MnPt15 (Pm-3m)

MnPt15 was built from MnFe15 (Pm-3m; itself a constructed crystal) by replacing Fe by Pt.

How was it computed?
We optimised the atoms and lattice with plane-wave r2SCAN in VASP, keeping the symmetry. We then ran PBEsol+SOC (VASP) on the result. For comparison we relaxed it with PBEsol (VASP) and the machine-learned potential SevenNet-l3i5.

Computing times, on virtual CPUs of a shared Intel Xeon server
Method | k-points | One run
r2SCAN (VASP) | 6×6×6 | not given
r2SCAN (GPAW) | 6×6×6 | 7.6 min on 8 CPUs
PBEsol (VASP) | 6×6×6 | not given
PBEsol+SOC (VASP) | 6×6×6 | not given
LAK (VASP) | 6×6×6 | not given
SevenNet-l3i5 | n/a | under 1 s on 1 CPU
PBEsol+DMFT (w2dynamics) | 6×6×6 | not given
One run is the wall time to compute the 16-atom cell from scratch, at fixed geometry with those k-points, plus any analysis of its bands, orbitals and charges, which differs between methods. DMFT's k-points and times are for primitive cells, which can have fewer atoms, and one run covers its bands and all the iterations of its loop.

A machine-learned potential finds that this structure, once disturbed, distorts and gains at least 121 meV per atom. r2SCAN tends to overstate a metal's moments. The formation energy's elemental references include antiferromagnetic fcc Mn. The density of states is a broadened average over interpolated bands, and can be 20% or more from the value at the Fermi level itself. The spins were started parallel, and another order may lie lower.

Where are the atoms?
Cubic, Pm-3m (No. 221), with a = 6.278 Å
Mn 1a (0, 0, 0)
Pt 1b (1/2, 1/2, 1/2), 3c (0, 1/2, 1/2), 3d (0, 0, 1/2), 8g (0.248, 0.248, 0.248)

What is known of its stability?
At 0 K, SevenNet-l3i5 finds it unstable against strain.

What does the calculation predict?
Formation energy (eV/atom): r2SCAN gives −0.007, PBEsol gives 0.060, SevenNet-l3i5 gives 0.002
Spin moment per atom (μB): r2SCAN gives 0.21, PBEsol gives 0.22, PBEsol+SOC gives 0.23
Volume per atom (Å³): r2SCAN gives 15.47, PBEsol gives 15.09, SevenNet-l3i5 gives 15.68
Density of states within 0.4 eV of E_F (states/eV per atom): r2SCAN gives 0.90, PBEsol gives 1.02, PBEsol+SOC gives 1.12

It has no band gap in r2SCAN, and the states at the Fermi level are mainly Pt d. VdW-DF2 in the program VASP disagrees on the volume per atom, giving 17.43 Å³. Dynamical mean-field theory (PBEsol+DMFT in w2dynamics; U = 6 eV and J = 0.76 eV on Mn d) describes the paramagnet at 600 K. Such results depend on U and J. The paramagnet is a metal whose carriers scatter off the localised d electrons of Mn, so no mass enhancement is given. It has unscreened d moments of up to 4.1 μB.